Relaxed structures from a DFT study of these cases:
- a Si dangling bond (backed by three C) with added F near the interface of SiO2 on the polar faces of 4H-SiC
- a Si dangling bond (backed by three C) near the interface of SiO2 on the polar faces of 4H-SiC

They can include metastable forms and reference structures, such as a clean host or a free molecule. Learned potentials proposed many of the starting structures, and made any amorphous part.

A periodic cell (C91FH7O63Si120, charge +2), relaxed in r2SCAN:
282
Lattice="11.0972 0 0 -0.4268 11.089 0 -0.8096 0.6209 25.9901" pbc="T T T"
C 4.052 4.634 0.492
C 4.923 1.634 0.632
C 3.166 7.626 0.61
C 10.845 0.11 0.745
C 7.957 1.043 0.71
C 1.878 2.384 0.742
C 0.958 5.294 0.697
C 6.155 6.862 0.684
C 8.273 9.027 0.686
C 2.312 10.562 0.739
C 10.004 3.048 0.766
C 7.022 3.887 0.76
C 9.183 6.059 0.782
C 0.181 8.29 0.784
C 5.296 9.816 0.765
Si 3.617 2.901 1.217
Si 2.749 5.862 1.154
Si 7.022 10.324 1.249
Si 6.58 2.175 1.331
Si 5.726 5.133 1.278
Si 7.842 7.332 1.338
Si 4.869 8.088 1.315
Si 1.893 8.825 1.325
Si 4.023 11.046 1.344
Si 1.451 0.662 1.361
Si 0.591 3.575 1.369
Si 8.726 4.312 1.372
Si -0.231 6.599 1.424
Si 9.974 9.505 1.361
Si 9.626 1.364 1.479
C 3.613 2.896 3.15
C 2.742 5.841 3.111
C 1.462 0.668 3.245
C 6.589 2.147 3.219
C 0.612 3.608 3.248
C 8.729 4.355 3.246
C 5.721 5.109 3.181
C 7.873 7.316 3.219
C 4.872 8.07 3.202
C 1.899 8.805 3.217
C 9.996 9.52 3.245
C 7.029 10.31 3.174
C 4.029 11.034 3.227
C 9.596 1.386 3.316
C -0.227 6.57 3.272
Si 6.161 0.428 3.849
Si 3.177 1.179 3.845
Si 5.3 3.387 3.83
Si 2.332 4.126 3.809
Si 7.428 5.593 3.843
Si 4.44 6.341 3.811
Si 1.492 7.076 3.841
Si 6.582 8.573 3.823
Si 0.202 1.895 3.909
Si 8.29 2.632 3.877
Si 10.436 4.843 3.879
Si 9.573 7.809 3.879
Si 3.599 9.309 3.853
Si 0.613 10.029 3.869
Si 8.717 10.752 3.886
C 6.164 0.414 5.743
C 3.178 1.17 5.749
C 5.307 3.377 5.732
C 2.337 4.123 5.724
C 7.435 5.593 5.735
C 4.447 6.341 5.716
C 1.488 7.072 5.736
C 6.584 8.563 5.723
C 3.602 9.302 5.748
C 0.195 1.895 5.785
C 8.29 2.629 5.759
C 10.437 4.848 5.758
C 9.579 7.806 5.76
C 0.616 10.028 5.764
C 8.718 10.753 5.768
Si 1.478 0.666 6.398
Si 9.575 1.393 6.381
Si 6.581 2.133 6.372
Si 3.607 2.888 6.381
Si 0.634 3.625 6.375
Si 8.722 4.357 6.365
Si 5.724 5.106 6.354
Si 2.757 5.84 6.375
Si -0.22 6.575 6.365
Si 7.86 7.324 6.356
Si 4.879 8.063 6.364
Si 1.903 8.795 6.383
Si 10.007 9.53 6.393
Si 7.011 10.274 6.39
Si 4.032 11.023 6.385
C 8.723 4.357 8.243
C 5.718 5.112 8.238
C -0.219 6.582 8.242
C 7.854 7.333 8.231
C 1.473 0.671 8.288
C 9.57 1.392 8.255
C 6.573 2.125 8.255
C 3.606 2.886 8.281
C 0.637 3.629 8.256
C 2.752 5.843 8.273
C 4.879 8.064 8.259
C 1.901 8.798 8.274
C 10.004 9.537 8.276
C 7.007 10.279 8.281
C 4.028 11.021 8.282
Si 6.986 3.855 8.838
Si 9.156 6.113 8.825
Si 7.87 0.915 8.919
Si 4.877 1.649 8.944
Si 1.905 2.399 8.929
Si 10.034 3.105 8.856
Si 4.027 4.607 8.921
Si 1.049 5.345 8.913
Si 6.158 6.829 8.889
Si 3.184 7.564 8.918
Si 0.194 8.3 8.902
Si 8.292 9.044 8.906
Si 5.303 9.781 8.925
Si 2.328 10.521 8.918
Si -0.667 11.265 8.912
C 10.045 3.094 10.719
C 6.973 3.848 10.687
C 9.149 6.121 10.671
C 7.872 0.922 10.826
C 1.9 2.412 10.833
C 4.027 4.613 10.829
C 1.043 5.344 10.82
C 6.156 6.83 10.783
C 3.185 7.569 10.823
C 0.185 8.297 10.788
C 8.287 9.046 10.798
C 5.301 9.783 10.827
C 2.32 10.526 10.805
C -0.675 11.277 10.801
C 4.871 1.651 10.871
Si 8.714 4.362 11.112
Si 1.462 0.68 11.424
Si 5.758 5.098 11.402
Si -0.275 6.564 11.398
Si 7.867 7.304 11.4
Si 1.885 8.805 11.428
Si 10.002 9.547 11.411
Si 9.576 1.429 11.473
Si 6.596 2.165 11.464
Si 3.59 2.906 11.519
Si 0.594 3.627 11.476
Si 2.75 5.85 11.47
Si 4.891 8.062 11.479
Si 7.009 10.283 11.455
Si 4.012 11 11.497
C 8.738 4.329 12.834
C 1.473 0.677 13.274
C 5.81 5.076 13.274
C -0.298 6.533 13.291
C 7.892 7.266 13.289
C 1.869 8.791 13.301
C 10.01 9.557 13.275
C 7.014 10.277 13.336
C 9.581 1.45 13.441
C 6.617 2.17 13.387
C 0.561 3.627 13.422
C 2.763 5.87 13.386
C 4.914 8.048 13.415
C 4.013 10.973 13.413
C 3.578 2.924 13.474
Si 7.627 5.439 13.818
Si 8.346 2.88 13.905
Si 10.186 4.795 13.871
Si 1.391 7.082 13.869
Si 9.581 7.819 13.868
Si 0.608 10.049 13.91
Si 6.161 0.426 13.992
Si 3.158 1.148 13.984
Si 0.221 1.875 14.019
Si 5.347 3.409 13.979
Si 4.547 6.296 13.954
Si 6.652 8.528 13.987
Si 8.72 10.778 13.953
Si 2.236 4.2 14.08
Si 3.549 9.206 14.062
C 8.708 4.416 15.161
F 1.089 7.216 15.423
O 9.501 7.946 15.488
O 0.666 10.225 15.546
O 6.052 0.434 15.601
O 2.959 1.028 15.609
O 5.55 3.61 15.598
O 4.789 6.13 15.571
O 6.971 8.574 15.613
O 8.724 10.524 15.578
O 0.437 1.669 15.67
O 1.986 4.497 15.683
O 3.32 8.901 15.66
H 8.687 4.46 16.247
Si 8.47 9.015 16.16
Si 1.534 0.55 16.25
Si 5.19 4.878 16.547
H 10.425 1.787 17.143
Si 2.422 5.1 17.145
Si 6.24 0.758 17.168
O 2.571 6.699 17.222
Si 3.103 8.226 17.151
O 7.465 1.802 17.297
O 3.886 4.462 17.399
O 6.27 5.274 17.67
O 8.762 8.97 17.718
O 4.902 1.456 17.772
O 4.582 8.231 17.778
O 1.236 11.505 17.843
O 6.132 10.425 17.887
O 10.02 1.526 17.98
O 2.092 9.096 18.068
O 1.505 4.537 18.349
Si 8.608 2.165 18.388
O 8.732 3.787 18.504
O 8.967 6.487 18.695
Si 5.614 9.087 18.654
Si 8.408 7.988 18.954
Si 1.489 10.316 18.951
O 6.797 8.067 19.061
Si 4.57 2.213 19.176
O 3.003 2.578 19.32
Si 5.892 5.04 19.275
O 5.499 3.485 19.444
Si 8.716 5.084 19.479
Si 1.885 3.673 19.682
H 4.836 5.936 19.735
O 0.069 10.022 19.65
O 8.138 1.471 19.775
O 4.883 9.562 19.999
O 7.245 5.24 20.141
O 0.532 2.97 20.23
O 2.518 10.655 20.175
O 4.985 1.159 20.321
O 9.065 8.585 20.29
O 9.816 4.869 20.637
Si 4.066 10.759 20.682
Si -1.003 9.709 20.815
O 2.429 4.642 20.896
Si 8.657 1.176 21.271
Si -0.522 3.599 21.301
O 9.247 11 21.302
O 9.502 2.486 21.739
O 1.05 6.71 21.748
O -0.225 9.056 22.084
O 7.348 0.926 22.217
Si 1.636 5.255 22.173
O 4.508 10.655 22.242
O 0.391 4.234 22.512
Si 0.192 7.656 22.739
Si 5.617 11.518 23.059
O 9.957 6.814 23.186
O 2.513 5.525 23.515
O 5.223 1.567 23.837
O 1.129 7.922 24.047
O 8.816 4.469 24.091
O 4.106 3.705 24.215
O 9.76 2.034 24.309
O 5.08 5.987 24.306
O 3.935 8.183 24.258
O 6.687 8.236 24.273
O 2.393 10.121 24.325
O 8.709 10.369 24.322
O 6.154 10.651 24.31
O -0.004 11.236 24.318
O 2.61 1.593 24.356
Si 9.582 5.883 24.434
Si 3.672 5.181 24.585
Si 4.068 2.206 24.728
Si 2.437 8.562 24.74
Si 5.319 7.513 24.797
Si 7.314 9.67 24.814
Si 1.496 11.322 24.878
Si 9.629 11.623 24.862
Si 8.79 3.123 25.022
O 7.437 2.139 25.316
O -0.11 5.688 25.278
O 8.557 6.773 25.348
H 0.987 3.017 25.636
H 6.243 4.494 25.655
H -0.648 8.861 25.679
H 4.455 10.446 25.662

A periodic cell (C91FH7O63Si120, charge +1, net moment 1 μB), relaxed in r2SCAN:
282
Lattice="11.0972 0 0 -0.4268 11.089 0 -0.8096 0.6209 25.9901" pbc="T T T"
C 4.054 4.634 0.496
C 4.925 1.633 0.635
C 3.165 7.624 0.615
C 10.845 0.11 0.75
C 7.956 1.041 0.719
C 1.879 2.382 0.746
C 0.962 5.297 0.708
C 6.154 6.861 0.688
C 8.272 9.026 0.69
C 2.312 10.56 0.744
C 10.006 3.048 0.771
C 7.025 3.887 0.764
C 9.18 6.062 0.794
C 0.179 8.288 0.789
C 5.297 9.815 0.769
Si 3.619 2.899 1.221
Si 2.748 5.856 1.158
Si 6.585 2.174 1.335
Si 5.73 5.13 1.282
Si 7.845 7.326 1.34
Si 4.87 8.085 1.319
Si 1.892 8.82 1.329
Si 7.025 10.321 1.254
Si 4.025 11.043 1.348
Si 1.452 0.66 1.365
Si 0.595 3.576 1.371
Si 8.729 4.313 1.376
Si -0.231 6.591 1.425
Si 9.976 9.501 1.364
Si 9.627 1.363 1.482
C 2.743 5.841 3.115
C 1.463 0.667 3.248
C 6.589 2.148 3.223
C 3.613 2.896 3.152
C 5.722 5.109 3.184
C 7.871 7.316 3.222
C 4.872 8.07 3.205
C 1.899 8.804 3.22
C 9.995 9.519 3.247
C 7.029 10.31 3.178
C 4.029 11.034 3.23
C 9.596 1.386 3.318
C 0.612 3.607 3.251
C 8.729 4.354 3.25
C -0.227 6.569 3.276
Si 3.178 1.178 3.847
Si 5.301 3.385 3.832
Si 2.333 4.125 3.811
Si 7.43 5.593 3.845
Si 4.441 6.34 3.814
Si 1.492 7.073 3.842
Si 6.583 8.571 3.826
Si 6.163 0.427 3.851
Si 0.203 1.894 3.91
Si 8.291 2.631 3.879
Si 10.437 4.842 3.881
Si 9.574 7.805 3.88
Si 3.6 9.307 3.855
Si 0.613 10.027 3.87
Si 8.719 10.75 3.888
C 6.164 0.414 5.745
C 5.307 3.378 5.734
C 2.337 4.123 5.726
C 7.435 5.593 5.737
C 4.447 6.341 5.719
C 1.487 7.072 5.738
C 6.584 8.563 5.726
C 3.178 1.171 5.751
C 0.195 1.895 5.786
C 8.291 2.629 5.761
C 10.437 4.848 5.761
C 9.579 7.806 5.762
C 3.602 9.302 5.751
C 0.616 10.028 5.766
C 8.718 10.753 5.77
Si 1.477 0.666 6.399
Si 9.574 1.393 6.381
Si 6.58 2.134 6.373
Si 3.607 2.89 6.382
Si 0.634 3.626 6.376
Si 8.722 4.358 6.367
Si 5.724 5.107 6.356
Si 2.757 5.841 6.376
Si -0.221 6.576 6.366
Si 7.859 7.325 6.357
Si 4.879 8.064 6.365
Si 1.903 8.796 6.384
Si 10.006 9.53 6.393
Si 7.01 10.275 6.39
Si 4.032 11.023 6.385
C 8.723 4.357 8.244
C 5.718 5.112 8.24
C -0.22 6.582 8.242
C 7.854 7.333 8.232
C 1.473 0.671 8.289
C 9.57 1.392 8.255
C 6.574 2.126 8.256
C 3.607 2.887 8.282
C 0.638 3.629 8.255
C 2.752 5.843 8.275
C 4.879 8.065 8.261
C 1.901 8.798 8.275
C 10.004 9.537 8.277
C 7.007 10.28 8.282
C 4.028 11.021 8.283
Si 6.986 3.856 8.838
Si 9.155 6.113 8.825
Si 7.869 0.916 8.917
Si 4.877 1.651 8.942
Si 1.904 2.401 8.927
Si 10.034 3.106 8.854
Si 4.027 4.608 8.921
Si 1.048 5.346 8.911
Si 6.158 6.831 8.889
Si 3.183 7.565 8.917
Si 0.192 8.302 8.901
Si 8.291 9.046 8.905
Si 5.303 9.783 8.924
Si 2.327 10.523 8.917
Si -0.669 11.266 8.911
C 10.045 3.096 10.716
C 6.974 3.849 10.688
C 9.15 6.12 10.672
C 7.872 0.923 10.826
C 1.9 2.412 10.832
C 4.027 4.613 10.83
C 1.043 5.344 10.819
C 6.157 6.831 10.784
C 3.185 7.569 10.823
C 0.185 8.298 10.789
C 8.288 9.046 10.798
C 5.302 9.784 10.828
C 2.32 10.526 10.806
C -0.675 11.277 10.801
C 4.872 1.651 10.87
Si 8.719 4.358 11.11
Si 1.463 0.679 11.42
Si 5.761 5.096 11.399
Si -0.273 6.564 11.394
Si 7.869 7.303 11.397
Si 1.887 8.804 11.424
Si 10.004 9.546 11.407
Si 9.578 1.428 11.465
Si 6.598 2.164 11.459
Si 3.592 2.904 11.513
Si 0.595 3.625 11.47
Si 2.752 5.849 11.466
Si 4.893 8.061 11.475
Si 7.011 10.282 11.451
Si 4.014 10.999 11.492
C 8.733 4.336 12.833
C 1.471 0.678 13.274
C 5.807 5.079 13.275
C -0.298 6.535 13.29
C 7.89 7.27 13.289
C 1.868 8.793 13.3
C 10.009 9.559 13.274
C 7.013 10.279 13.335
C 9.579 1.453 13.439
C 6.615 2.172 13.386
C 0.559 3.628 13.421
C 2.762 5.871 13.384
C 4.913 8.05 13.415
C 4.012 10.976 13.412
C 3.577 2.924 13.472
Si 7.627 5.439 13.812
Si 8.347 2.88 13.898
Si 10.186 4.795 13.865
Si 4.547 6.296 13.947
Si 1.392 7.082 13.862
Si 9.581 7.819 13.861
Si 0.608 10.049 13.903
Si 8.72 10.779 13.946
Si 6.162 0.427 13.984
Si 3.158 1.148 13.977
Si 0.22 1.875 14.011
Si 5.346 3.409 13.972
Si 6.652 8.529 13.98
Si 2.236 4.199 14.071
Si 3.55 9.207 14.054
C 8.71 4.414 15.159
F 1.094 7.214 15.42
O 9.502 7.947 15.485
O 0.666 10.223 15.543
O 6.053 0.436 15.597
O 2.958 1.03 15.606
O 5.545 3.608 15.595
O 4.784 6.131 15.57
O 6.97 8.576 15.611
O 8.724 10.526 15.574
O 0.433 1.667 15.667
O 1.992 4.494 15.68
O 3.321 8.906 15.658
Si 1.533 0.55 16.242
H 8.691 4.458 16.245
Si 8.471 9.016 16.15
Si 5.189 4.879 16.538
H 10.413 1.769 17.122
Si 2.424 5.101 17.138
Si 3.102 8.228 17.142
Si 6.236 0.761 17.161
O 2.571 6.7 17.223
O 7.458 1.807 17.302
O 3.89 4.467 17.402
O 6.271 5.272 17.664
O 8.761 8.97 17.712
O 4.897 1.458 17.767
O 4.579 8.232 17.778
O 1.234 11.504 17.837
O 6.127 10.431 17.888
O 10.016 1.528 17.97
O 2.092 9.095 18.067
O 1.506 4.541 18.345
Si 8.607 2.165 18.386
O 8.733 3.786 18.511
O 8.965 6.488 18.696
Si 5.612 9.09 18.651
Si 8.407 7.992 18.947
Si 1.49 10.317 18.945
O 6.797 8.071 19.057
Si 4.567 2.214 19.171
O 3.001 2.58 19.32
Si 5.889 5.04 19.266
O 5.497 3.485 19.441
Si 8.713 5.085 19.481
Si 1.884 3.678 19.679
H 4.833 5.937 19.727
O 0.073 10.022 19.652
O 8.143 1.468 19.774
O 4.884 9.562 19.998
O 7.239 5.242 20.137
O 0.528 2.977 20.224
O 2.52 10.658 20.169
O 4.985 1.16 20.315
O 9.064 8.588 20.283
O 9.811 4.872 20.641
Si 4.068 10.761 20.681
Si -1.001 9.706 20.816
O 2.428 4.645 20.894
Si 8.659 1.174 21.272
Si -0.523 3.602 21.302
O 9.251 10.999 21.301
O 9.504 2.485 21.736
O 1.048 6.708 21.75
O -0.227 9.048 22.083
O 7.347 0.926 22.213
Si 1.639 5.254 22.177
O 4.51 10.66 22.239
O 0.395 4.231 22.509
Si 0.19 7.651 22.747
Si 5.618 11.521 23.064
O 9.957 6.809 23.192
O 2.518 5.523 23.514
O 5.221 1.572 23.834
O 1.132 7.92 24.048
O 8.822 4.466 24.093
O 4.101 3.703 24.216
O 9.762 2.034 24.311
O 5.079 5.988 24.307
O 3.933 8.181 24.261
O 6.679 8.242 24.272
O 2.388 10.117 24.327
O 8.707 10.372 24.324
O 6.155 10.654 24.31
O -0.005 11.236 24.322
O 2.614 1.587 24.357
Si 9.584 5.882 24.449
Si 3.672 5.18 24.594
Si 4.069 2.206 24.736
Si 5.318 7.513 24.805
Si 2.437 8.561 24.751
Si 7.313 9.67 24.822
Si 1.495 11.32 24.887
Si 9.628 11.625 24.871
Si 8.792 3.124 25.03
O 7.439 2.14 25.317
O -0.104 5.675 25.278
O 8.55 6.77 25.348
H 0.988 3.015 25.64
H 6.246 4.495 25.66
H -0.65 8.861 25.684
H 4.455 10.445 25.667
